Relaxed surfaces of Bi2GaFeO6 (R3)

Miller indices refer to the conventional cell with roughly a = 5.5 Å, c = 13.8 Å. A slab's termination, or an adsorbate's site, needn't be the most stable one. Unless it was free, the lattice is the bulk crystal's, which may come from another functional.

A (01-12) slab (8 Bi, 4 Fe, 4 Ga and 24 O atoms), relaxed in r2SCAN+U with the first 20 atoms held:
40
Lattice="5.5622 0 0 0 5.6254 0 0 0 28.466" pbc="T T F"
O 5.213 2.425 11.222
O 3.136 5.235 11.185
Bi 0 0.191 11.501
Bi 2.781 3.017 11.511
O 1.478 1.309 12.826
O 1.276 4.097 12.821
O 4.434 0.964 13.324
Ga 0 2.71 13.253
O 3.931 3.746 13.326
Fe 2.781 5.545 13.268
O 0.355 2.485 15.14
O 2.431 5.3 15.177
Bi 0 0.267 15.466
Bi 2.781 3.066 15.456
O 4.057 1.347 16.776
O 4.259 4.185 16.781
Fe 0 2.795 17.223
Ga 2.781 5.586 17.208
O 1.15 0.996 17.281
O 1.653 3.839 17.279
O 0.557 2.371 7.36
O 2.252 5.194 7.385
Bi 0.12 0.198 7.538
Bi 2.684 3 7.536
O 3.93 1.407 8.852
O 4.399 4.243 8.856
Fe 5.523 2.709 9.287
Ga 2.818 5.506 9.274
O 1.036 0.745 9.425
O 1.779 3.58 9.413
O 5.294 2.535 19.123
O 3.028 5.382 19.117
Bi 0.157 0.321 19.445
Bi 2.676 3.137 19.486
O 1.542 1.38 20.809
O 1.233 4.157 20.834
Fe 2.978 0.089 21.047
Ga 5.418 2.882 21.003
O 4.482 1.209 21.236
O 3.91 3.982 21.2

A (0001) slab (12 Bi, 6 Fe, 6 Ga and 36 O atoms), relaxed in r2SCAN+U with the first 20 atoms held:
60
Lattice="5.5622 0 0 0 9.634 0 0 0 27.5735" pbc="T T F"
Ga 0 3.211 11.849
Ga 2.781 8.028 11.849
O 0.355 1.533 12.741
O 3.931 3.743 12.741
O 1.276 4.358 12.741
O 3.136 6.35 12.741
O 1.15 8.56 12.741
O 4.057 9.175 12.741
Bi 2.781 1.606 13.399
Bi 0 6.423 13.399
Fe 0 0 14.185
Fe 2.781 4.817 14.185
O 1.653 0.551 15.074
O 4.259 1.156 15.074
O 2.431 3.11 15.074
O 4.434 5.368 15.074
O 1.478 5.973 15.074
O 5.213 7.927 15.074
Bi 0 3.211 15.725
Bi 2.781 8.028 15.725
Ga 2.781 4.813 7.956
Ga 0 9.629 7.955
O 3.868 0.416 8.181
O 1.211 1.252 8.184
O 3.264 3.135 8.182
O 1.087 5.232 8.181
O 3.992 6.07 8.183
O 0.483 7.951 8.18
Bi 0.002 3.207 8.789
Bi 2.782 8.024 8.789
Fe 2.782 1.603 9.426
Fe 0.001 6.42 9.425
O 4.441 2.104 10.483
O 1.518 2.79 10.482
O 5.169 4.732 10.483
O 1.659 6.922 10.483
O 4.299 7.607 10.482
O 2.388 9.55 10.483
Bi 2.78 4.816 11.085
Bi 5.562 9.633 11.085
Ga 2.781 1.606 16.429
Ga 0 6.423 16.429
O 1.063 2.023 17.367
O 4 2.887 17.367
O 0.498 4.729 17.366
O 3.843 6.839 17.367
O 1.218 7.704 17.367
O 3.279 9.545 17.366
Bi 5.561 0.001 18.162
Bi 2.781 4.818 18.162
Fe 0 3.212 18.763
Fe 2.78 8.029 18.763
O 4.725 1.641 19.673
O 1.78 3.273 19.673
O 4.62 4.723 19.673
O 1.944 6.457 19.673
O 4.56 8.091 19.672
O 1.837 9.539 19.674
Bi 2.78 1.606 20.513
Bi 5.562 6.424 20.512

A (02-21) slab (20 Bi, 10 Fe, 10 Ga and 60 O atoms), relaxed in r2SCAN+U with the first 40 atoms held:
100
Lattice="9.7798 0 0 3.1635 10.6651 0 0 0 25.9147" pbc="T T F"
Bi 4.908 1.445 10.834
O 5.167 4.634 10.822
Bi 6.489 6.778 10.834
O 6.748 9.966 10.822
O 9.858 4.054 10.971
O 11.439 9.387 10.971
Fe 7.816 0.583 11.361
Fe 9.397 5.915 11.361
O 6.805 2.453 11.566
O 8.387 7.785 11.566
O 1.713 2.022 11.976
Bi 3.238 4.841 12.017
O 3.295 7.355 11.976
Bi 4.82 10.174 12.017
O 7.53 5.269 12.172
O 9.112 10.602 12.172
Ga 6.137 3.982 12.543
Ga 7.718 9.314 12.543
O 4.326 2.977 12.747
O 5.908 8.31 12.747
O 8.475 0.752 13.195
Bi 9.798 2.896 13.207
O 10.057 6.084 13.195
Bi 11.379 8.228 13.207
O 3.386 0.172 13.343
O 4.968 5.505 13.343
Fe 2.926 2.033 13.734
Fe 4.508 7.366 13.734
O 1.915 3.903 13.939
O 3.497 9.236 13.939
O 6.603 3.473 14.349
O 8.185 8.805 14.349
Bi 6.546 0.959 14.39
Bi 8.128 6.292 14.39
O 1.059 1.387 14.545
O 2.64 6.719 14.545
Ga 9.445 0.099 14.916
Ga 11.026 5.432 14.916
O 9.216 4.428 15.12
O 10.798 9.76 15.12
Bi 3.195 2.142 7.362
O 3.302 4.398 7.379
Bi 4.777 7.475 7.362
O 4.884 9.73 7.379
O 7.705 1.758 7.535
O 9.287 7.091 7.535
O 4.483 0.235 7.79
O 6.065 5.567 7.79
Ga 6.098 1.163 8.027
Ga 7.679 6.496 8.027
O 10.224 3.351 8.434
Bi 11.305 5.275 8.372
O 11.805 8.684 8.434
Bi 12.887 10.607 8.372
O 4.993 2.709 8.452
O 6.575 8.041 8.452
Fe 4.618 4.62 8.882
Fe 6.2 9.953 8.882
O 2.24 1.315 9.094
O 3.822 6.647 9.094
Bi 8.218 3.168 9.304
Bi 9.8 8.501 9.304
O 6.547 0.505 9.705
O 8.129 5.837 9.705
O 2.653 4.065 9.855
O 4.235 9.397 9.855
Ga 1.29 2.67 10.196
Ga 2.872 8.003 10.196
O 9.281 1.478 10.251
O 10.863 6.81 10.251
O 3.511 2.189 15.573
Bi 5.048 4.329 15.609
O 5.093 7.521 15.573
Bi 6.63 9.661 15.609
O 8.3 1.56 15.779
O 9.882 6.893 15.778
Fe 7.916 3.42 16.294
Fe 9.497 8.753 16.294
O 5.269 0.033 16.431
O 6.85 5.365 16.431
O 1.756 4.862 16.722
O 3.338 10.195 16.722
Bi 1.652 2.363 16.754
Bi 3.233 7.696 16.754
O 5.989 2.771 16.875
O 7.571 8.104 16.875
Ga 4.517 1.631 17.158
Ga 6.099 6.964 17.158
O 2.823 0.548 17.596
O 4.405 5.88 17.596
O 9.078 3.582 17.781
O 10.659 8.914 17.781
Bi 8.228 0.211 18.016
Bi 9.81 5.544 18.016
O 3.424 2.97 18.074
O 5.005 8.302 18.074
Fe 3.068 4.778 18.316
Fe 4.649 10.111 18.316
O 1.658 5.307 19.331
O 3.24 10.64 19.331
